Relaxed structures: Sb3Y on amorphous HfO2

The learned potential PET-MAD made the oxide and the electrode by melting and quenching. DFT then relaxed the atoms toward forces of 0.1 eV/Å.

A periodic stack of oxide and electrode (Hf42O84Sb30Y10), relaxed in r2SCAN:
166
Lattice="10.5 0 0 0 10.5 0 0 0 27.2671" pbc="T T T"
O 9.548 0.232 0.033
O 3.811 3.714 0.119
Hf 2.822 1.905 0.241
O 1.508 5.919 0.287
Hf 6.239 2.976 0.589
Hf 5.359 10.363 0.647
O 8.195 3.621 0.657
Hf 5.686 7.043 0.743
O 1.32 8.485 0.893
O 4.137 8.702 0.853
O 6.857 8.908 1.009
O 9.689 5.587 1.143
O 3.829 6.278 1.051
O 9.412 8.293 1.369
O 2.057 0.518 1.526
O 4.644 1.715 1.46
Hf 10.305 3.684 1.567
Hf 0.032 10.064 1.647
O 1.884 3.105 1.796
O 7.317 6.287 1.777
Hf 0.389 6.958 2.027
Hf 3.403 4.596 2.08
O 10.228 1.689 2.249
O 5.41 4.181 2.16
O 7.012 2.294 2.573
O 5.404 10.264 2.715
Hf 7.781 8.254 2.798
O 8.645 10.184 2.77
O 0.849 5.086 3.02
O 5.49 7.628 2.986
Hf 3.915 8.877 3.085
Hf 7.102 4.533 3.241
O 2.226 7.605 3.239
Hf 1.875 1.522 3.35
Hf 5.286 1.701 3.548
O 9.014 3.701 3.486
Hf 8.644 1.47 3.642
O 0.807 10.159 3.632
O 3.501 2.889 3.679
O 9.477 7.385 3.72
O 3.693 5.486 3.835
O 3.489 0.34 4.168
O 7.269 6.102 4.451
O 5.885 3.679 4.638
O 0.706 2.398 4.678
O 7.163 8.752 4.722
O 6.801 1.031 4.789
Hf 0.278 4.297 4.817
Hf 2.581 6.784 5.105
O 3.999 8.382 5.136
O 9.243 0.594 5.36
Hf 4.023 4.036 5.399
Hf 5.775 7.155 5.356
Hf 0.305 9.59 5.505
O 2.018 4.832 5.66
Hf 8.837 6.973 5.743
O 0.847 7.616 5.656
O 9.547 5.179 6.022
Hf 7.544 10.169 6.119
O 4.03 2.146 6.183
O 4.399 5.916 6.183
Hf 3.732 0.229 6.274
O 1.81 10.331 6.434
O 9.155 8.865 6.475
O 7.072 7.161 6.772
O 5.58 10.064 6.959
Sb 7.836 3.381 8.61
Sb 8.517 0.612 8.918
Y 5.586 9.895 9.148
Sb 2.632 0.524 9.243
Sb 9.763 6.994 9.387
Sb 2.878 8.133 9.536
Sb 6.943 7.342 9.889
Sb 5.423 3.934 10.186
Sb 10.032 4.275 10.52
Y 0.275 9.581 10.97
Sb 4.451 1.437 11.258
Y 7.886 2.028 11.594
Sb 7.69 9.416 11.805
Sb 2.1 5.06 11.891
Y 4.614 6.745 11.899
Y 8.607 6.382 12.424
Sb 2.729 9.113 12.737
Sb 0.646 1.488 12.951
Sb 6.268 4.252 12.974
Y 3.345 3.03 13.781
Sb 0.09 8.037 14.081
Sb 6.283 8.509 14.059
Sb 2.515 6.384 14.376
Sb 8.733 1.29 14.495
Sb 2.399 0.133 15.205
Sb 5.363 0.905 15.181
Y 5.569 5.99 15.618
Sb 8.831 5.214 15.688
Y 8.61 9.314 16.213
Sb 1.877 4.104 16.355
Sb 8.252 2.72 16.956
Sb 4.633 3.431 17.02
Sb 3.952 8.365 16.971
Sb 7.623 6.849 17.696
Sb 6.023 10.31 17.765
Sb 0.383 2.175 18.065
Y 0.127 6.44 18.105
Y 3.146 0.762 18.285
Sb 10.385 9.799 18.863
Sb 2.319 8.333 19.31
O 10.077 6.151 20.123
O 2.716 1.241 20.332
O 6.853 4.752 20.384
Hf 8.002 6.301 20.783
O 7.304 8.108 20.763
Hf 1.056 2.297 21.045
O 5.258 10.264 21.104
O 1.536 4.192 21.216
O 9.75 2.079 21.635
O 4.36 3.061 21.842
Hf 3.975 0.96 21.914
Hf 0.716 6.028 21.884
Hf 6.015 4.261 22.078
Hf 6.65 9.3 22.173
O 8.675 10.051 22.297
O 9.248 5.993 22.454
O 2.737 6.139 22.455
O 6.74 6.078 22.58
O 2.068 2.072 22.826
O 2.799 9.826 22.764
O 7.545 3.313 22.861
O 0.786 7.87 22.902
Hf 2.842 4.071 23.013
O 6.566 0.778 23.143
Hf 8.534 1.444 23.063
O 5.021 8.153 23.27
Hf 2.947 7.9 23.525
O 0.706 4.802 23.618
O 4.714 4.829 23.698
Hf 9.771 8.979 23.694
O 7.702 8.34 23.832
Hf 8.847 4.648 23.898
O 4.218 1.169 23.978
O 0.232 0.25 24.174
O 9.453 2.789 24.444
Hf 2.475 0.345 24.539
Hf 6.339 7.052 24.451
O 7.248 5.222 24.981
O 8.255 0.556 25.067
Hf 5.946 0.961 25.107
O 2.75 3.882 25.068
O 2.187 6.624 25.165
O 2.72 9.014 25.303
O 9.645 5.441 25.627
O 9.637 8.557 25.581
O 5.83 2.918 25.745
Hf 4.68 4.601 25.706
Hf 1.111 4.998 25.727
Hf 10.085 1.483 25.819
O 4.76 6.761 25.903
O 6.089 9.584 25.86
O 1.564 1.253 26.085
O 4.092 0.722 26.433
O 7.311 7.321 26.447
Hf 8.088 9.347 26.521
O 0.29 3.268 26.886
Hf 8.154 5.536 27.042
Hf 2.687 7.559 26.966
O 6.807 1.082 27.227
O 6.106 5.042 27.21

A periodic stack of oxide and electrode (Hf42O84Sb30Y10), relaxed in r2SCAN:
166
Lattice="10.5 0 0 0 10.5 0 0 0 26.6049" pbc="T T T"
O 4.899 9.093 0.05
O 5.509 3.445 0.2
Hf 0.995 3.924 0.232
O 0.83 8.853 0.255
O 6.902 5.433 0.485
Hf 1.202 0.313 0.59
O 9.472 7.091 0.575
O 7.485 8.906 0.594
O 9.473 0.26 0.718
Hf 4.75 5.375 0.709
O 3.225 7.098 0.705
Hf 7.876 3.679 1.044
Hf 1.123 7 1.081
O 5.547 1.005 1.234
Hf 3.862 2.501 1.192
Hf 7.617 7.108 1.339
O 1.917 2.831 1.817
O 9.745 3.039 1.925
O 2.535 9.688 1.929
O 0.802 5.196 1.968
Hf 4.182 8.625 1.966
O 5.571 6.957 2.127
O 4.324 4.32 2.367
O 0.735 0.563 2.584
O 7.543 2.315 2.647
Hf 9.275 0.993 2.659
O 0.366 7.877 2.796
O 7.398 4.867 2.888
O 4.094 1.897 3.132
O 7.683 10.325 3.066
Hf 5.967 1.1 3.256
O 8.128 7.415 3.295
O 5.081 9.692 3.342
Hf 0.751 3.582 3.425
Hf 1.366 9.438 3.715
O 3.213 7.958 3.758
Hf 6.257 6.195 4.037
Hf 3.816 3.642 4.298
O 2.14 4.965 4.299
Hf 9.974 6.787 4.295
O 9.687 2.231 4.365
O 9.8 4.806 4.388
Hf 8.04 3.596 4.478
O 9.85 10.089 4.462
O 5.973 2.875 4.578
O 2.045 2.537 4.688
O 4.578 5.551 4.828
Hf 7.849 9.2 4.775
O 2.606 10.286 5.073
O 6.223 0.26 5.188
O 1.052 7.623 5.204
O 6.26 7.912 5.233
Hf 2.819 6.675 5.291
Hf 4.467 9.421 5.385
O 7.279 5.25 5.525
O 8.908 7.587 5.724
Hf 9.405 0.981 6.127
O 7.898 2.384 6.185
O 4.078 2.928 6.255
Hf 2.551 1.456 6.351
O 3.866 7.9 6.43
Hf 5.823 1.887 6.453
O 8.199 9.979 6.543
O 4.363 0.442 6.793
O 0.674 1.245 6.759
Y 7.424 6.801 7.035
Sb 2.186 5.675 8.426
Sb 6.483 2.473 9.303
Sb 1.853 2.786 9.296
Sb 1.94 9.861 9.34
Sb 9.753 0.513 9.36
Sb 8.891 5.51 9.379
Sb 6.164 6.732 9.884
Sb 5.584 10.231 9.85
Sb 4.329 4.275 10.016
Sb 0.93 7.186 10.3
Sb 8.169 9.5 11.087
Y 8.977 3.021 11.181
Y 1.676 1.029 12.02
Y 7.897 6.406 12.435
Sb 3.927 7.711 12.361
Sb 4.499 0.049 12.51
Sb 3.7 3.625 12.785
Sb 6.6 3.569 13.07
Sb 10.204 4.762 13.602
Y 7.296 0.636 13.658
Sb 1.426 8.706 13.662
Sb 10.047 1.917 14.119
Sb 5.718 6.959 14.589
Sb 8.743 8.662 14.689
Sb 3.364 5.3 15.148
Y 7.97 3.996 15.834
Y 0.576 6.676 15.91
Sb 2.856 9.757 15.935
Sb 3.168 2.465 16.122
Sb 6.639 1.338 16.691
Y 5.657 8.816 16.944
Sb 0.874 3.819 17.395
Sb 8.887 8.812 17.533
Y 0.696 0.54 17.679
Sb 6.179 5.857 17.849
Sb 2.865 7.605 17.919
Sb 8.948 5.91 18.294
Sb 8.865 2.434 18.384
Y 4.987 3.059 18.726
O 1.397 10.431 19.639
O 3.754 4.564 19.901
O 4.293 1.416 20.062
O 0.854 6.318 20.14
Hf 1.8 4.577 20.198
Hf 1.136 8.415 20.315
O 9.585 8.479 20.276
O 1.557 2.614 20.783
O 6.238 3.325 20.764
Hf 5.327 5.474 20.889
Hf 2.587 0.902 21.038
O 4.795 7.38 20.996
O 7.969 1.024 21.06
Hf 6.025 1.323 21.424
O 9.891 4.218 21.388
Hf 9.515 6.428 21.408
Hf 8.509 9.622 21.537
O 6.255 9.733 21.494
O 7.308 5.56 21.594
O 2.513 9.28 21.658
O 2.119 4.694 22.235
O 0.561 7.56 22.163
Hf 4.588 8.914 22.168
Hf 8 3.708 22.295
O 8.065 7.809 22.403
O 4.26 0.587 22.468
O 10.164 10.043 22.489
Hf 0.762 3.173 22.738
O 4.81 5.369 22.783
O 1.86 1.423 23.012
O 6.755 2.175 23.096
O 9.185 5.551 23.294
O 9.434 2.591 23.513
Hf 6.85 6.552 23.547
Hf 1.004 8.977 23.56
O 5.376 8.086 23.815
O 7.058 4.49 24.045
Hf 3.117 5.024 24.04
O 2.551 6.996 24.108
O 4.09 3.08 24.228
Hf 3.382 1.107 24.378
O 2.969 9.55 24.381
O 1.37 3.896 24.504
O 10.249 7.867 24.636
Hf 6.001 2.955 24.825
O 5.344 0.915 24.978
O 8.08 10.302 25.048
O 0.235 10.389 25.058
Hf 9.358 1.452 25.179
Hf 9.56 5.977 25.185
O 7.817 7.079 25.194
O 4.713 5.994 25.33
Hf 3.898 7.874 25.274
O 0.939 5.885 26.039
O 7.613 2.148 26.144
Hf 9.342 8.99 26.063
O 0.427 2.069 26.248
O 9.323 4.298 26.315
O 2.941 1.182 26.403
Hf 6.422 10.492 26.368
O 3.078 4.237 26.6

A periodic stack of oxide and electrode (Hf42O84Sb30Y10), relaxed in r2SCAN:
166
Lattice="10.5 0 0 0 10.5 0 0 0 27.1879" pbc="T T T"
Hf 5.716 6.726 0.216
Hf 8.684 9.283 0.154
O 1.995 0.2 0.58
O 10.037 7.776 0.656
O 4.535 0.245 0.775
O 1.49 5.135 0.846
O 7.012 8.453 0.851
O 2.123 7.898 1.034
O 7.137 0.758 1.227
O 4.039 5.649 1.329
O 7.108 5.57 1.337
O 4.555 8.241 1.277
O 5.247 3.031 1.389
O 9.569 4.741 1.522
O 2.704 2.965 1.584
O 10.466 2.128 1.679
O 9.646 10.005 1.819
Hf 5.888 9.751 2.184
Hf 2.91 0.885 2.287
Hf 0.786 3.899 2.336
Hf 8.647 1.328 2.548
Hf 0.286 8.32 2.529
Hf 4.277 3.985 2.788
Hf 3.611 7.188 2.771
O 7.788 3.085 2.919
Hf 8.238 5.083 3.107
O 1.832 9.788 3.078
O 9.381 6.952 3.244
O 1.602 6.849 3.253
O 4.428 0.183 3.357
O 4.901 5.718 3.605
O 5.304 8.365 3.614
O 7.416 10.378 3.585
O 2.352 4.417 3.687
O 1.982 1.778 3.88
O 9.961 4.126 4.018
O 10.185 9.105 4.429
O 9.587 1.216 4.518
O 4.606 2.935 4.481
O 7.419 6.154 4.679
Hf 1.039 0.096 4.776
O 3.364 7.454 4.894
Hf 1.851 6.013 5.141
Hf 9.066 7.443 5.212
Hf 4.495 9.257 5.277
Hf 7.822 0.19 5.492
Hf 2.672 3.094 5.458
Hf 5.325 6.089 5.564
Hf 9.887 2.983 5.84
O 5.857 0.306 5.864
O 0.3 6.933 5.877
O 1.054 4.182 5.995
O 3.49 5.065 5.981
O 2.613 10.01 5.969
O 7.808 2.125 6.106
O 1.017 1.654 6.195
Hf 5.735 2.525 6.264
O 6.069 4.415 6.348
O 5.487 7.939 6.344
O 8.419 9.024 6.481
O 3.754 2.154 6.875
Sb 8.683 5.353 7.57
Y 2.288 0.811 7.866
Y 8.504 8.229 8.553
Sb 0.799 5.567 8.8
Sb 10.329 2.551 9.049
Sb 5.8 5.819 9.205
Sb 6.347 2.723 9.338
Sb 6.552 9.948 10.125
Sb 3.512 2.578 10.207
Sb 10.451 10.161 10.19
Sb 3.269 10.016 10.52
Y 8.671 4.456 10.66
Sb 3.466 6.539 11.103
Sb 0.285 6.935 11.184
Sb 7.059 7.062 11.452
Y 6.083 1.633 12.277
Sb 3.43 4.049 12.749
Sb 0.165 3.487 12.876
Y 4.886 8.832 12.904
Y 0.937 0.307 13.177
Sb 7.131 4.213 13.276
Sb 8.223 10.197 13.679
Sb 3.97 0.877 14.397
Sb 1.509 7.921 14.743
Sb 4.035 6.63 14.755
Y 8.771 2.397 15.213
Y 1.367 4.799 15.319
Y 5.094 3.806 15.586
Sb 0.925 1.211 16.354
Sb 8.927 5.718 16.371
Sb 7.639 9.627 16.427
Sb 5.038 0.656 17.038
Sb 2.928 2.988 17.519
Sb 1.698 8.594 17.616
Sb 7.492 3.72 17.851
Sb 9.172 0.899 18.034
Sb 4.569 8.142 18.009
Sb 0.636 5.898 18.08
Sb 4.871 5.166 18.414
Y 1.397 3.733 20.068
O 10.436 7.942 20.221
Hf 0.868 9.566 20.561
O 1.194 1.521 20.704
O 2.898 9.773 20.651
O 5.059 0.625 20.867
Hf 4.802 9.028 20.919
O 3.368 3.227 20.966
O 8.581 5.855 21.107
O 6.934 8.898 21.127
O 10.105 3.605 21.306
O 2.068 5.588 21.337
Hf 3.129 1.25 21.384
O 5.131 6.939 21.383
O 6.176 3.892 21.49
Hf 4.091 5.057 21.48
O 9.809 10.423 21.463
Hf 0.193 6.596 21.631
O 8.077 1.974 21.707
Hf 7.1 7.016 21.868
Hf 8.21 4.049 22.015
Hf 6.058 1.928 22.14
Hf 10.289 1.809 22.329
O 1.247 8.292 22.393
Hf 8.275 9.753 22.564
O 9.023 7.837 22.663
O 1.929 0.473 22.904
O 4.119 9.015 23.03
O 6.548 0.163 23.111
O 4.151 1.803 23.093
O 4.472 4.903 23.415
O 7.341 5.501 23.399
O 1.319 2.874 23.525
O 10.283 5.792 23.549
O 9.225 3.261 23.719
O 9.195 0.637 23.793
O 6.884 8.109 23.753
Hf 2.24 9.23 23.859
O 6.657 2.815 23.961
Hf 8.664 6.878 24.543
Hf 5.557 9.522 24.527
Hf 2.743 1.729 24.626
Hf 5.903 4.566 24.667
Hf 0.396 4.194 24.776
Hf 8.236 1.866 25.08
O 3.701 10.34 25.203
O 1.249 0.444 25.264
O 9.01 8.502 25.521
O 1.972 5.344 25.587
O 1.998 8.194 25.64
O 6.582 0.499 25.683
O 4.234 2.667 25.908
O 7.205 6.014 25.913
O 9.797 5.751 26.013
O 5.003 8.206 26.026
O 1.712 2.871 26.122
O 9.679 3.111 26.158
O 4.788 5.279 26.22
O 7.103 3.224 26.444
O 9.184 0.638 26.546
Hf 0.516 1.361 26.908
Hf 1.038 6.773 26.862
Hf 3.132 4.267 26.954
Hf 3.313 9.181 27.008
Hf 5.713 1.772 27.137
Hf 8.389 4.691 27.119
